Relaxed structures: P42/mnm TaO2(100) on P-3c1 Mg4Nb2O9(0001)

3 cells of TaO2(100) on 2 of Mg4Nb2O9(0001), with [010] along [11-20]; the film is strained by +4.0% and +3.8% in the plane and −5.9% along its normal. The learned potential PET-MAD placed the film on the substrate, for up to three pairs of terminations. DFT then relaxed up to 6 Å on each side of the interface, with the rest of the substrate held and the rest of the film rigid, and the same atoms of each slab alone.

The interface (24 Mg, 12 Nb, 84 O and 15 Ta atoms), relaxed in r2SCAN+rVV10:
135
Lattice="5.1378 0 0 0 8.899 0 0 0 48" pbc="T T F"
Mg 5.136 2.964 7.451
Mg 2.567 7.414 7.451
O 1.679 0.129 7.8
O 4.184 1.386 7.797
O 1.841 2.925 7.8
O 4.247 4.578 7.8
O 1.615 5.835 7.797
O 4.41 7.375 7.8
Nb 2.567 4.447 8.614
Nb 5.136 8.896 8.614
Mg 2.568 1.481 9.185
Mg 5.137 5.93 9.185
O 0.744 1.305 10.113
O 3.324 3.15 10.116
O 1.064 4.442 10.114
O 3.313 5.754 10.113
O 0.755 7.6 10.116
O 3.633 8.891 10.114
Mg 5.137 2.966 10.979
Mg 2.568 7.416 10.979
Nb 0 0 11.622
Nb 2.569 4.449 11.622
O 4.391 1.55 12.434
O 1.6 3.028 12.434
O 4.285 4.321 12.434
O 1.822 5.999 12.434
O 4.169 7.477 12.434
O 1.716 8.771 12.434
Mg 2.569 1.483 13.383
Mg 0 5.933 13.383
Mg 0 2.966 13.839
Mg 2.569 7.416 13.839
O 3.422 0.128 14.787
O 0.969 1.422 14.787
O 3.316 2.9 14.787
O 0.853 4.578 14.787
O 3.538 5.871 14.787
O 0.747 7.349 14.787
Nb 0 0 15.587
Nb 2.569 4.449 15.587
Mg 2.569 1.483 16.278
Mg 0 5.933 16.278
O 1.491 0 17.096
O 4.392 1.291 17.096
O 1.823 3.158 17.096
O 4.06 4.449 17.096
O 1.823 5.741 17.096
O 4.392 7.608 17.096
Mg 0 2.966 17.913
Mg 2.569 7.416 17.913
Nb 0 0 18.604
Nb 2.569 4.449 18.604
O 0.747 1.55 19.404
O 3.538 3.028 19.404
O 0.853 4.321 19.404
O 3.316 5.999 19.404
O 0.969 7.477 19.404
O 3.422 8.771 19.404
Mg 2.569 1.483 20.352
Mg 0 5.933 20.352
Mg 0 2.966 20.808
Mg 2.569 7.416 20.808
O 1.716 0.128 21.757
O 4.169 1.422 21.757
O 1.822 2.9 21.757
O 4.285 4.578 21.757
O 1.6 5.871 21.757
O 4.391 7.349 21.757
Nb 5.125 0.014 22.589
Nb 2.578 4.433 22.614
Mg 0.008 5.944 23.039
Mg 2.559 1.47 23.235
O 3.636 0.003 24.061
O 0.736 1.285 24.056
O 3.294 3.155 24.058
O 1.037 4.549 24.118
O 3.45 5.754 24.139
O 0.709 7.492 24.136
Mg 0.001 2.958 25.041
Mg 2.566 7.433 25.049
Nb 5.112 0.041 25.617
Mg 0.005 5.962 25.649
Nb 2.587 4.419 25.664
O 1.62 2.99 26.342
O 1.811 5.947 26.34
O 1.676 8.798 26.346
O 4.375 1.546 26.426
O 4.296 4.359 26.359
O 4.208 7.511 26.361
Mg 2.542 1.463 26.97
O 2.759 1.236 28.93
O 2.766 4.062 28.939
O 2.64 7.143 28.87
Ta 2.966 5.618 29.97
Ta 3.657 2.682 30.122
Ta 2.971 8.585 30.055
O 4.402 0.881 30.74
O 4.384 4.464 30.755
O 4.126 7.112 30.905
O 2.166 2.653 31.212
O 1.558 5.673 31.192
O 1.542 8.523 31.242
Ta 0.671 1.385 32.118
Ta 0.677 3.952 32.113
Ta 0.27 7.112 32.532
O 4.784 5.374 33.21
O 4.782 8.849 33.208
O 4.718 2.663 33.27
O 2.191 1.179 33.46
O 2.192 4.143 33.458
O 1.882 7.103 33.595
Ta 3.186 2.66 34.499
Ta 3.186 5.626 34.499
Ta 3.186 8.593 34.499
O 4.183 1.177 35.574
O 4.183 4.143 35.574
O 4.183 7.11 35.574
O 1.675 2.655 35.832
O 1.675 5.622 35.832
O 1.675 8.588 35.832
Ta 0.589 1.173 36.82
Ta 0.589 4.139 36.82
Ta 0.589 7.106 36.82
O 4.707 2.657 37.94
O 4.707 5.623 37.94
O 4.707 8.59 37.94
O 2.003 1.181 38.304
O 2.003 4.147 38.304
O 2.003 7.113 38.304
Ta 3.192 2.666 39.097
Ta 3.192 5.633 39.097
Ta 3.192 8.599 39.097
O 3.517 1.181 40.311
O 3.517 4.147 40.311
O 3.517 7.113 40.311

The strained slab of P42/mnm TaO2(100) alone (30 O and 15 Ta atoms), relaxed in r2SCAN+rVV10:
45
Lattice="5.1378 0 0 0 8.899 0 0 0 25.6" pbc="T T F"
O 2.883 1.446 6.864
O 2.371 4.554 7.208
O 2.505 7.49 7.231
Ta 3.102 2.888 8.095
Ta 2.775 6.002 8.321
Ta 2.881 0.191 8.403
O 4.16 4.585 8.979
O 4.242 1.521 9.096
O 1.614 3.102 9.283
O 3.978 7.503 9.255
O 1.345 0.064 9.514
O 1.336 6.119 9.534
Ta 0.462 4.407 10.429
Ta 0.527 1.826 10.49
Ta 0.132 7.567 10.804
O 4.639 0.384 11.55
O 4.598 5.837 11.506
O 4.514 3.113 11.557
O 2.079 1.583 11.736
O 2.027 4.608 11.755
O 1.72 7.538 11.923
Ta 3.014 0.133 12.804
Ta 3.014 3.1 12.804
Ta 3.014 6.066 12.804
O 4.012 1.616 13.879
O 4.012 4.583 13.879
O 4.012 7.549 13.879
O 1.504 0.128 14.137
O 1.504 3.095 14.137
O 1.504 6.061 14.137
Ta 0.417 1.613 15.125
Ta 0.417 4.579 15.125
Ta 0.417 7.545 15.125
O 4.536 0.13 16.245
O 4.536 3.096 16.245
O 4.536 6.063 16.245
O 1.832 1.62 16.609
O 1.832 4.587 16.609
O 1.832 7.553 16.609
Ta 3.021 0.14 17.402
Ta 3.021 3.106 17.402
Ta 3.021 6.072 17.402
O 3.345 1.62 18.616
O 3.345 4.586 18.616
O 3.345 7.553 18.616
